Relaxed structures: amorphous Sn54Zn26Mg20 oxide

A learned potential made each cell by melting and quenching, and DFT then relaxed it at 0 K.

A cell of the glass, with its volume free (Mg8O60Sn21Zn10), relaxed in r2SCAN+rVV10:
99
Lattice="10.6459 0 0 0 10.6459 0 0 0 10.6459" pbc="T T T"
Sn 9.068 1.848 0.306
O 2.449 10.086 0.321
O 10.129 0.075 0.447
O 5.315 5.87 0.401
Mg 5.137 7.842 0.625
O 0.583 7.981 0.554
O 5.399 9.815 0.684
Sn 7.401 9.873 0.661
O 2.573 4.597 1.129
Mg 1.667 6.382 1.155
O 8.25 5.615 1.401
O 7.578 1.059 1.505
O 6.173 3.527 1.491
Zn 4.395 4.252 1.456
O 4.412 1.484 1.788
O 8.644 8.885 1.921
Sn 0.01 9.38 1.884
O 9.703 2.729 2.052
O 1.121 0.35 2.454
Zn 7.665 7.277 2.577
O 5.732 7.809 2.588
O 0.215 5.332 2.747
Sn 6.275 1.966 2.793
Sn 9.051 4.475 2.933
O 1.877 2.748 2.992
O 2.422 6.831 2.956
Mg 2.079 4.716 3.245
Sn 3.022 1.138 3.271
Zn 4.296 6.645 3.293
O 4.209 4.74 3.387
Sn 0.143 1.748 3.496
O 3.54 9.894 3.532
O 0.319 8.616 3.651
O 6.469 0.246 3.848
O 7.625 3.164 3.943
O 8.547 6.146 3.972
Zn 10.53 6.776 3.998
Sn 5.388 9.228 4.123
O 4.643 2.172 4.268
Mg 2.243 8.387 4.259
O 9.193 0.782 4.449
O 10.285 3.354 4.732
O 7.259 8.479 4.754
O 1.548 1.183 4.977
O 4.281 7.732 4.979
Sn 4.451 4.06 5.228
O 2.445 4.268 5.449
Zn 7.289 6.487 5.403
Sn 8.174 10.003 5.647
Sn 8.685 2.435 5.699
O 0.655 6.679 5.745
O 5.944 5.225 5.811
Zn 5.289 1.176 5.926
O 2.224 9.148 6.146
O 5.124 9.948 6.102
O 7.319 1.096 6.404
Sn 1.139 2.99 6.359
O 10.038 9.538 6.427
Sn 1.196 0.09 6.751
O 4.962 2.89 6.792
O 10.311 1.616 6.852
O 8.466 6.927 6.855
Sn 4.035 8.416 6.946
O 8.36 3.777 7.074
Zn 1.805 5.727 7.103
Sn 10.318 7.655 7.142
O 3.536 6.459 7.302
O 2.344 1.712 7.381
Zn 6.54 4.11 7.355
O 7.55 9.472 7.594
O 0.548 4.333 7.68
Zn 6.628 0.405 8.268
O 5.56 7.405 8.257
Mg 3.861 2.576 8.438
O 1.201 7.302 8.355
Sn 7.505 7.608 8.536
O 3.563 9.404 8.621
Mg 9.475 4.238 8.694
O 0.808 10.193 8.701
O 3.007 4.372 8.88
Zn 9.514 10.053 8.897
O 5.698 4.407 9.02
O 9.445 8.12 9.025
O 5.177 1.234 9.114
Sn 4.306 5.919 9.115
O 8.181 5.816 9.341
Sn 2.006 8.61 9.628
O 8.054 0.391 9.7
O 0.109 2.445 9.942
O 8.205 3.305 9.997
Mg 1.19 0.818 10.21
O 2.768 2.037 10.172
Sn 1.598 3.818 10.198
O 0.293 5.285 10.367
O 3.253 7.196 10.432
Mg 9.638 6.701 10.523
O 7.1 8.075 10.492
Sn 4.118 0.521 10.627
Sn 6.98 4.747 10.636

A cell of the glass, with its volume free (Mg8O60Sn21Zn10), relaxed in r2SCAN+rVV10:
99
Lattice="10.7668 0 0 0 10.7668 0 0 0 10.7668" pbc="T T T"
O 9.201 9.498 0.149
O 2.175 3.351 0.448
O 8.472 7.005 0.436
O 2.064 0.349 0.525
O 4.731 10.223 0.469
O 4.721 5.013 0.824
Mg 0.899 4.983 0.923
O 10.315 3.426 1.142
Sn 7.333 8.75 1.063
O 7.139 0.2 1.231
Sn 1.045 1.889 1.312
O 5.275 2.135 1.543
O 7.444 4.516 1.542
Mg 4.109 6.736 1.492
Zn 3.126 9.856 1.506
Sn 3.821 3.637 1.938
Mg 10.022 9.979 1.92
O 5.955 7.549 2.117
O 2.416 5.205 2.308
O 10.562 5.73 2.411
O 10.578 0.954 2.537
O 3.265 8.121 2.478
Sn 9.064 4.235 2.623
O 8.557 8.831 2.646
O 0.473 8.765 2.689
O 2.554 2.31 2.831
Zn 6.426 5.704 2.915
Sn 6.548 1.232 2.976
Mg 9.859 7.41 3.284
O 8.182 2.379 3.389
O 4.819 4.498 3.48
Zn 4.937 8.869 3.52
O 3.167 10.316 3.492
O 8.379 5.846 3.752
Sn 1.158 5.128 3.877
Sn 1.972 8.614 3.945
O 6.331 10.187 3.86
O 10.45 3.635 3.958
O 5.149 1.975 4.266
Sn 10.176 1.688 4.394
Zn 8.06 9.486 4.438
Sn 3.212 1.19 4.587
O 0.956 6.961 4.634
O 9.185 0.134 5.031
O 1.279 1.324 5.092
O 6.208 5.689 5.091
O 3.994 8.072 5.128
O 9.19 8.021 5.241
Sn 5.054 3.808 5.372
O 1.775 4.337 5.504
Sn 8.126 6.205 5.718
O 1.346 9.244 5.773
O 3.485 2.658 6.128
O 3.878 0.105 6.235
Sn 5.119 6.935 6.334
O 10.049 5.884 6.395
O 10.063 2.333 6.465
Sn 0.03 7.881 6.54
Mg 1.468 2.562 6.59
O 7.945 4.382 6.705
O 4.273 5.173 6.698
O 6.989 7.557 6.72
Mg 3.093 9.148 6.786
Zn 9.44 0.427 6.907
O 5.971 2.631 6.874
Zn 2.307 5.311 7.074
Sn 9.877 4.137 7.35
O 1.701 7.193 7.498
Sn 4.334 1.47 7.645
O 4.465 7.989 7.853
O 0.959 3.949 7.963
O 8.031 10.583 8.013
Mg 7.654 8.711 8.147
O 0.02 10.344 8.053
O 9.487 7.834 8.225
O 2.371 1.634 8.403
Sn 6.995 3.457 8.399
O 2.902 9.644 8.725
O 5.383 0.184 8.809
O 8.934 3.996 9.098
O 6.4 5.211 9.117
O 2.906 5.308 9.094
O 4.878 2.724 9.328
Zn 2.206 3.401 9.318
Sn 1.401 0.009 9.381
Sn 2.164 7.202 9.448
Zn 9.204 0.025 9.462
Sn 4.715 9.113 9.525
Zn 4.618 4.818 9.688
O 7.453 2.073 9.876
O 6.635 8.58 9.907
O 0.543 6.207 10.239
Sn 10.006 7.754 10.164
O 0.985 8.759 10.162
O 10.628 1.281 10.279
Mg 9.246 2.677 10.47
O 3.745 7.627 10.547
Sn 5.791 1.151 10.603
Zn 7.391 5.525 10.692

A cell of the glass, with its volume free (Mg8O60Sn21Zn10), relaxed in r2SCAN+rVV10:
99
Lattice="10.5664 0 0 0 10.5664 0 0 0 10.5664" pbc="T T T"
Zn 6.723 9.25 0.094
Sn 7.734 6.025 0.217
O 3.064 2.136 0.487
O 3.707 5.085 0.504
O 8.403 1.668 0.647
Sn 10.032 10.079 0.579
O 8.759 4.308 0.662
O 0.686 6.38 0.697
O 5.396 0.047 0.832
O 5.842 2.6 0.756
O 0.728 3.391 0.822
O 6.099 5.566 1.234
Mg 4.654 6.895 1.457
O 8.509 7.136 1.679
O 8.035 9.946 1.794
O 0.211 0.858 1.894
Sn 9.804 2.664 1.911
Sn 4.843 4.058 1.873
O 3.012 7.985 1.887
Sn 6.954 1.133 1.995
O 5.832 8.371 2.01
O 0.161 8.836 2.044
O 2.646 0.078 2.383
Zn 2.282 2.118 2.432
Zn 10.342 6.891 2.401
Sn 4.418 9.775 2.492
Sn 7.638 8.349 3.05
O 8.368 2.056 3.212
O 3.749 3.076 3.172
O 4.248 5.889 3.202
O 5.498 0.778 3.331
Sn 0.917 10.073 3.405
O 0.633 2.841 3.535
O 6.296 3.69 3.546
O 1.108 6.026 3.473
Sn 2.705 7.101 3.758
O 9.138 4.927 3.954
O 9.351 7.939 4.205
O 4.147 8.726 4.26
Zn 5.65 5.327 4.4
O 6.86 6.785 4.396
Mg 5.032 2.356 4.55
O 10.092 0.261 4.637
Mg 0.572 4.585 4.628
O 7.136 9.507 4.599
Sn 8.023 3.373 4.671
O 2.139 0.702 4.788
O 1.593 8.643 4.79
Sn 8.712 6.407 5.315
Sn 0.591 1.842 5.463
Zn 8.786 9.795 5.589
O 2.641 6.517 5.736
Mg 6.222 8.134 5.679
Sn 3.351 9.946 5.699
O 9.665 3.114 5.831
O 6.817 2.179 5.922
O 5.083 4.095 5.964
O 4.344 1.179 6.115
O 1.816 3.474 6.078
O 7.762 4.809 6.287
O 10.481 5.924 6.335
Zn 3.958 5.49 6.53
O 5.117 9.339 6.616
O 7.859 7.63 6.732
Sn 1.214 7.565 6.763
Sn 6.066 0.509 7.15
Zn 3.282 2.562 7.083
O 0.37 1.04 7.23
O 7.959 10.479 7.319
Sn 6.522 3.679 7.417
O 2.545 9.123 7.361
Zn 9.54 4.207 7.511
O 10.323 8.724 7.508
Zn 1.681 4.805 7.666
O 4.933 6.704 7.665
Zn 9.211 1.235 8.121
O 3.524 4.27 8.215
Mg 4.425 8.521 8.32
Mg 1.115 10.216 8.347
O 5.62 2.14 8.429
O 8.243 2.953 8.371
O 1.756 6.631 8.513
Sn 8.658 7.983 8.492
O 2.789 1.334 8.629
O 0.492 3.805 8.792
O 5.297 10.241 8.945
O 6.39 4.693 9.223
O 9.141 6.136 9.223
Sn 4.566 5.622 9.335
O 10.551 0.929 9.699
O 6.899 7.563 9.685
Sn 1.429 2.313 9.829
O 8.669 9.469 9.828
Sn 4.526 1.283 9.971
O 3.988 7.538 10.053
O 1.178 9.277 10.092
Mg 7.5 3.104 10.204
Mg 10.476 4.946 10.32
Sn 2.004 7.559 10.549

A cell of the glass, with its volume free (Mg7O59Sn21Zn10), relaxed in r2SCAN+rVV10:
97
Lattice="10.6885 0 0 0 10.6885 0 0 0 10.6885" pbc="T T T"
O 9.086 3.863 0.195
Zn 3.541 9.172 0.174
O 9.093 6.465 0.537
O 6.667 1.651 0.681
Sn 4.82 6.131 0.8
O 9.662 8.922 1.091
O 3.525 1.819 1.219
O 3.749 4.483 1.239
Sn 10.482 5.075 1.181
O 0.886 0.533 1.268
Mg 5.041 0.624 1.399
Sn 8.259 2.579 1.439
O 7.202 9.712 1.602
O 6.356 6.997 1.684
Sn 8.149 7.816 1.9
O 3.552 9.941 1.933
O 1.222 6.079 2.172
Mg 10.242 10.382 2.32
Sn 2.32 0.949 2.562
O 8.808 1.115 2.642
O 7.181 3.817 2.601
O 3.898 6.757 2.667
O 1.826 3.053 2.833
O 9.86 3.959 2.755
Sn 2.796 4.941 3.004
O 5.729 0.911 3.225
O 9.181 6.691 3.306
Mg 3.227 8.616 3.305
Zn 5.684 2.821 3.472
O 1.331 8.833 3.511
Sn 7.468 10.532 3.493
Zn 5.591 7.359 3.608
O 7.243 8.47 3.765
Zn 0.614 6.924 3.892
O 0.568 0.94 3.978
O 4.328 4.074 4.021
O 9.355 9.657 4.071
Sn 8.263 4.649 4.165
O 3.185 0.667 4.307
Sn 0.485 3.056 4.336
O 6.669 6.009 4.494
O 1.388 5.079 4.555
O 4.569 8.777 4.83
Mg 4.928 0.125 5.017
Sn 0.477 9.832 5.004
O 9.359 3.151 5.081
Sn 8.709 7.696 5.106
O 6.774 3.458 5.227
O 6.94 0.303 5.366
O 3.776 6.257 5.535
Sn 5.379 4.944 5.593
Zn 7.969 1.967 5.7
O 8.984 5.765 5.727
O 0 7.945 5.656
Zn 2.663 1.382 6.053
O 1.524 2.889 6.113
Zn 2.459 4.904 6.229
Sn 4.47 7.829 6.647
O 1.526 10.353 6.595
O 7.973 8.506 6.68
O 4.323 0.855 6.768
O 4.347 3.892 6.91
O 8.925 0.985 7.071
Mg 7.431 10.256 7.121
O 5.761 6.338 7.313
Zn 9.887 5.412 7.374
O 1.226 5.262 7.705
O 2.75 7.675 7.73
O 5.46 9.22 7.698
Mg 0.94 3.262 7.977
Zn 7.175 7.47 8.083
O 9.792 3.621 8.178
Sn 1.534 9.214 8.236
O 7.214 3.724 8.49
Sn 4.7 0.342 8.612
O 6.813 0.768 8.618
Sn 8.504 2.195 8.564
Sn 5.272 4.027 8.674
O 8.908 6.577 8.658
O 10.506 9.86 9.029
O 3.468 4.672 9.307
Sn 2.163 6.166 9.269
O 2.888 10.193 9.285
O 1.529 2.147 9.432
O 4.466 2.301 9.399
O 0.898 7.656 9.573
O 7.781 8.825 9.594
Mg 8.032 5.158 9.809
Sn 9.652 8.119 9.877
Zn 0.373 0.77 10.149
O 6.036 5.307 10.122
O 9.02 1.185 10.287
O 3.545 7.252 10.434
O 5.251 10.228 10.409
O 1.238 4.712 10.516
Sn 7.29 10.593 10.452
Sn 2.873 3.105 10.553

A cell of the glass, with its volume free (Mg8O60Sn21Zn10), relaxed in r2SCAN+rVV10:
99
Lattice="10.8089 0 0 0 10.8089 0 0 0 10.8089" pbc="T T T"
Sn 3.844 2.441 0.023
Zn 5.565 10.765 0.148
O 0.744 8.948 0.193
O 2.432 0.886 0.462
O 2.79 6.247 0.928
O 0.294 3.592 1.033
O 5.482 1.659 1.142
Sn 8.968 3.951 1.238
O 8.452 8.966 1.154
O 7.004 4.501 1.255
Sn 4.045 7.86 1.38
Sn 0.831 5.832 1.453
O 10.458 0.592 1.62
O 2.957 3.27 1.578
O 5.505 9.3 1.584
Sn 10.355 9.403 1.73
Zn 1.491 1.954 1.864
O 9.684 5.655 1.867
O 8.364 2.67 2.627
O 0.256 7.652 2.61
Mg 3.635 4.724 2.657
Sn 6.356 2.062 2.813
O 4.709 6.462 2.794
O 2.879 8.716 2.761
Sn 7.087 9.138 2.77
Zn 6.479 5.559 2.856
O 7.501 0.316 3.016
O 7.506 7.188 2.989
O 1.77 5.579 3.262
Sn 9.528 1.11 3.36
O 0.5 2.215 3.507
O 5.629 3.857 3.515
Zn 9.306 6.673 3.488
O 9.794 9.865 3.675
Sn 1.914 7.53 3.975
O 5.048 1.306 4.165
O 3.034 3.676 4.261
O 10.275 5.014 4.482
O 6.03 9.018 4.536
Sn 1.099 3.841 4.567
Zn 5.138 7.232 4.581
Mg 4.651 10.386 5.04
O 8.933 1.64 5.161
Sn 4.598 2.976 5.246
O 9.182 7.461 5.317
O 3.388 7.303 5.372
O 2.705 10.194 5.397
Zn 10.123 9.193 5.513
O 6.582 6.371 5.563
O 0.872 7.779 5.663
Zn 7.437 8.071 5.93
O 6.552 2.847 5.995
O 0.732 2.488 6.133
Sn 10.377 6.053 6.202
Sn 7.471 1.004 6.338
O 1.467 5.045 6.318
Sn 1.649 0.721 6.368
O 4.723 4.59 6.481
O 3.265 2.212 6.595
Zn 3.276 5.818 6.624
O 5.622 0.338 6.665
O 8.815 4.654 6.716
Sn 6.765 4.757 6.683
Mg 2.521 8.682 6.729
O 7.96 9.805 6.715
O 10.787 10.516 6.681
Zn 9.666 2.792 6.839
O 4.318 9.031 7.5
Mg 1.798 3.481 7.576
Mg 6.221 9.627 7.784
Zn 4.273 1.077 7.855
O 8.582 1.516 7.868
O 10.066 6.532 8.064
O 2.451 0.424 8.189
O 10.749 3.705 8.303
O 6.498 7.648 8.346
Mg 9.595 10.687 8.287
O 3.302 6.324 8.515
O 1.558 8.761 8.493
O 7.008 4.531 8.621
Mg 9.084 4.886 8.815
Sn 4.51 7.811 9.01
O 9.4 8.922 9.255
Sn 0.177 7.696 9.368
O 0.141 0.725 9.568
O 4.769 1.196 9.618
O 2.228 3.279 9.557
O 6.679 9.876 9.703
Sn 1.893 10.331 9.89
Sn 0.212 2.678 9.965
Mg 2.807 5.19 10.035
Sn 7.697 8.218 10.036
O 9.044 3.335 10.209
Sn 6.334 5.226 10.326
O 0.628 5.98 10.281
O 8.14 6.29 10.274
O 4.589 4.303 10.364
O 3.574 8.982 10.446
O 5.413 7.03 10.732

A cell of the glass, with its volume free (Mg8O61Sn21Zn11), relaxed in r2SCAN+rVV10:
101
Lattice="10.8354 0 0 0 10.8354 0 0 0 10.8354" pbc="T T T"
O 0.074 2.064 0.161
O 0.243 7.504 0.333
Zn 7.161 7.499 0.388
O 3.424 4.383 0.504
O 10.731 4.789 0.533
Mg 4.176 6.22 0.544
O 2.935 1.638 0.67
Sn 7.354 10.295 0.686
O 8.167 5.959 0.956
O 6.205 0.944 1.342
Zn 2.597 8.843 1.309
O 0.979 10.136 1.258
O 5.981 3.723 1.379
Sn 10.2 8.967 1.422
O 4.072 10.174 1.355
Sn 1.12 1.279 1.727
O 6.712 8.755 1.788
O 1.468 3.253 1.982
Sn 0.373 6.069 1.957
O 2.316 6.428 1.968
O 8.939 10.422 2.057
Zn 3.421 3.322 2.209
O 5.151 6.38 2.248
Sn 6.94 5.212 2.346
O 8.288 3.467 2.61
Sn 6.526 2.284 2.769
O 10.392 7.636 2.896
O 10.359 1.475 3.208
Sn 3.893 10.682 3.247
O 2.987 8.767 3.256
O 4.518 1.966 3.384
O 2.147 0.793 3.518
Sn 3.553 6.793 3.546
Mg 6.572 8.031 3.597
O 0.019 4.997 3.661
O 7.573 6.329 3.816
Sn 9.776 3.313 3.924
O 3.294 4.596 3.867
O 6.153 3.925 4.014
Sn 8.953 10.696 4.048
O 7.359 1.115 4.202
O 0.041 9.887 4.232
Zn 0.564 8.07 4.642
O 5.129 10.082 4.611
O 7.926 9.092 4.709
O 5.021 7.34 4.826
O 1.986 6.71 4.919
Sn 0.784 0.769 5.019
O 0.653 2.842 5.094
Sn 4.498 3.511 5.139
Sn 1.491 4.762 5.13
Mg 7.204 5.148 5.306
O 8.735 3.838 5.613
O 9.67 0.749 5.713
Zn 6.16 0.498 5.788
O 10.269 7.526 6.114
Sn 4.556 8.722 6.203
O 4.926 1.982 6.338
O 2.704 9.395 6.315
O 2.896 3.955 6.357
Sn 8.462 8.21 6.417
O 5.684 4.57 6.464
Zn 8.754 2.132 6.602
O 7.425 6.559 6.749
O 0.367 4.823 6.804
O 1.44 0.902 6.884
O 6.083 9.7 6.985
O 7.22 1.394 7.418
Zn 0.951 2.852 7.389
Mg 9.241 4.717 7.542
Mg 0.448 6.595 7.568
O 4.608 7.379 7.754
Sn 5.968 2.908 7.882
O 8.612 9.313 7.989
Sn 1.799 10.065 7.996
Sn 6.038 5.936 8.142
O 9.896 2.704 8.155
Zn 2.949 4.453 8.24
O 7.41 4.323 8.418
O 1.067 8.227 8.437
Mg 7.127 10.516 8.464
O 9.623 6.414 8.662
O 4.792 4.425 8.836
O 2.022 2.805 9.009
O 0.133 10.47 9.134
Mg 9.962 8.552 9.163
O 3.394 10.235 9.156
O 1.713 5.449 9.315
Sn 9.946 1.256 9.506
Zn 4.685 8.481 9.453
O 5.275 1.938 9.551
Mg 1.737 7.232 9.943
O 8.178 0.623 10.023
O 5.876 6.749 10.016
O 5.92 9.987 10.026
Zn 9.354 5.702 10.342
Sn 4.332 0.494 10.573
Zn 5.003 3.537 10.6
Sn 1.55 3.753 10.696
O 3.351 7.826 10.706
O 8.767 8.823 10.802
